Relaxed structures: Fm-3m RbBr(110) on I-42d CuGaTe2(110)

3 cells of RbBr(110) on 2 of CuGaTe2(110), with [1-1-2] along [1-10]; the film is strained by +1.1% and +0.8% in the plane and −0.7% along its normal. The learned potential PET-MAD placed the film on the substrate, for up to three pairs of terminations. DFT then relaxed up to 6 Å on each side of the interface, with the rest of the substrate held and the rest of the film rigid, and the same atoms of each slab alone.

The interface (24 Br, 22 Cu, 22 Ga, 24 Rb and 44 Te atoms), relaxed in r2SCAN+rVV10:
136
Lattice="4.9109 6.925 0 -9.7651 6.925 0 0 0 56" pbc="T T F"
Te -5.002 6.11 7.312
Te 2.336 6.11 7.312
Te -0.088 2.702 7.595
Te -2.515 9.627 7.595
Cu -5.235 3.822 8.286
Cu 2.103 3.822 8.286
Ga -2.907 7.133 8.257
Ga 4.431 7.133 8.257
Cu -5.907 6.836 9.607
Cu 1.431 6.836 9.607
Ga -1.241 3.525 9.793
Te -6.102 9.444 9.759
Te 1.236 9.444 9.759
Ga -3.668 10.45 9.793
Te -8.438 6.148 9.851
Te -1.1 6.148 9.851
Te -4.848 6.083 11.842
Te 2.49 6.083 11.842
Cu 0 0.014 11.901
Cu -2.427 6.939 11.901
Ga -7.308 10.366 11.906
Ga 0.03 10.366 11.906
Te -0.034 2.576 11.956
Te -2.461 9.501 11.956
Cu -1.214 3.462 14.03
Te -1.235 6.019 13.981
Ga -6.096 6.925 14.03
Ga 1.242 6.925 14.03
Cu -3.641 10.387 14.03
Te -3.662 12.944 13.981
Te -3.634 2.637 14.078
Te -6.061 9.562 14.078
Te 0.035 2.637 16.103
Te -2.392 9.562 16.103
Ga 0 0 16.152
Cu -4.883 3.463 16.152
Cu 2.455 3.463 16.152
Te -4.904 6.019 16.201
Te 2.434 6.02 16.201
Ga -2.427 6.925 16.152
Te -6.117 9.482 18.225
Te 1.221 9.482 18.225
Ga -1.214 3.462 18.274
Te -8.516 6.099 18.323
Te -1.178 6.099 18.323
Cu -6.096 6.925 18.274
Cu 1.242 6.925 18.274
Ga -3.641 10.387 18.274
Te -4.847 6.099 20.348
Te 2.491 6.099 20.348
Cu 0 0 20.397
Te -0.021 2.557 20.445
Ga -4.883 3.463 20.397
Ga 2.455 3.463 20.397
Cu -2.427 6.925 20.397
Te -2.448 9.482 20.445
Cu -1.214 3.462 22.519
Te -1.235 6.019 22.47
Ga -6.096 6.925 22.519
Ga 1.242 6.925 22.519
Cu -3.641 10.387 22.519
Te -3.662 12.944 22.47
Te -3.634 2.637 22.568
Te -6.061 9.562 22.568
Ga 0.001 0.013 24.631
Te 0.019 2.648 24.609
Cu -4.892 3.472 24.645
Ga -2.418 6.933 24.63
Te -2.396 9.568 24.579
Te -4.885 6.025 24.7
Te 2.442 6.005 24.685
Cu -7.313 10.367 24.664
Te -6.132 9.431 26.746
Te 1.174 9.48 26.741
Ga -3.671 10.383 26.741
Ga -1.272 3.463 26.773
Te -8.409 6.103 26.755
Te -1.161 6.102 26.8
Cu 1.271 6.939 26.75
Cu -5.934 6.883 26.877
Cu -0.328 0.271 28.225
Cu -2.933 7.09 28.265
Ga 2.333 3.618 28.748
Ga -0.092 10.435 28.848
Te 2.423 6.174 28.889
Te -2.563 9.51 28.943
Te -0.119 2.664 29.014
Te -5.036 6.072 29.133
Br 0.874 9.57 31.04
Rb -8.175 6.644 31.09
Br -6.702 9.782 31.072
Rb -3.33 7.503 31.925
Rb 1.598 6.396 32.123
Br -3.157 10.706 32.52
Rb -0.827 3.254 34.256
Br -0.848 6.661 34.302
Br -5.633 6.853 34.322
Br 4.092 6.865 34.259
Rb -0.606 10.338 34.264
Rb -5.665 10.257 34.379
Br -3.223 3.306 36.694
Br 1.669 3.306 36.694
Rb -8.105 6.768 36.694
Rb -3.213 6.768 36.694
Rb 1.679 6.768 36.694
Br -3.204 10.231 36.694
Rb -0.777 3.306 39.101
Br -5.659 6.768 39.101
Br -0.767 6.768 39.101
Br 4.125 6.768 39.101
Rb -5.65 10.231 39.101
Rb -0.758 10.231 39.101
Br -3.223 3.306 41.508
Br 1.669 3.306 41.508
Rb -8.105 6.768 41.508
Rb -3.213 6.768 41.508
Rb 1.679 6.768 41.508
Br -3.204 10.231 41.508
Rb -0.777 3.306 43.916
Br -5.659 6.768 43.916
Br -0.767 6.768 43.916
Br 4.125 6.768 43.916
Rb -5.65 10.231 43.916
Rb -0.758 10.231 43.916
Br -3.22 3.312 46.369
Br 1.672 3.312 46.369
Rb -8.107 6.778 46.362
Rb -3.215 6.778 46.362
Rb 1.677 6.778 46.362
Br -3.201 10.237 46.369
Rb -0.776 3.307 48.651
Br -5.66 6.772 48.663
Br -0.768 6.772 48.663
Br 4.124 6.772 48.663
Rb -5.649 10.232 48.651
Rb -0.757 10.232 48.651

The strained slab of Fm-3m RbBr(110) alone (24 Br and 24 Rb atoms), relaxed in r2SCAN+rVV10:
48
Lattice="4.9109 6.925 0 -9.7651 6.925 0 0 0 30.24" pbc="T T F"
Br -3.187 3.307 6.76
Br 1.698 3.313 6.761
Rb -8.099 6.79 6.775
Rb -3.201 6.776 6.78
Rb 1.69 6.773 6.783
Br -3.18 10.238 6.754
Rb -0.751 3.311 9.071
Br -5.651 6.777 9.061
Br -0.753 6.777 9.066
Br 4.136 6.774 9.067
Rb -5.625 10.233 9.07
Rb -0.738 10.242 9.056
Br -3.208 3.312 11.516
Br 1.684 3.312 11.516
Rb -8.091 6.775 11.516
Rb -3.198 6.775 11.516
Rb 1.694 6.775 11.516
Br -3.189 10.237 11.516
Rb -0.762 3.312 13.924
Br -5.644 6.775 13.924
Br -0.752 6.775 13.924
Br 4.139 6.775 13.924
Rb -5.635 10.237 13.924
Rb -0.743 10.237 13.924
Br -3.208 3.312 16.331
Br 1.684 3.312 16.331
Rb -8.091 6.775 16.331
Rb -3.198 6.775 16.331
Rb 1.694 6.775 16.331
Br -3.189 10.237 16.331
Rb -0.762 3.312 18.738
Br -5.644 6.775 18.738
Br -0.752 6.775 18.738
Br 4.139 6.775 18.738
Rb -5.635 10.237 18.738
Rb -0.743 10.237 18.738
Br -3.205 3.318 21.192
Br 1.687 3.318 21.192
Rb -8.092 6.784 21.184
Rb -3.2 6.784 21.184
Rb 1.692 6.784 21.184
Br -3.187 10.243 21.192
Rb -0.761 3.313 23.473
Br -5.645 6.779 23.486
Br -0.753 6.779 23.486
Br 4.139 6.779 23.486
Rb -5.634 10.238 23.473
Rb -0.743 10.238 23.473
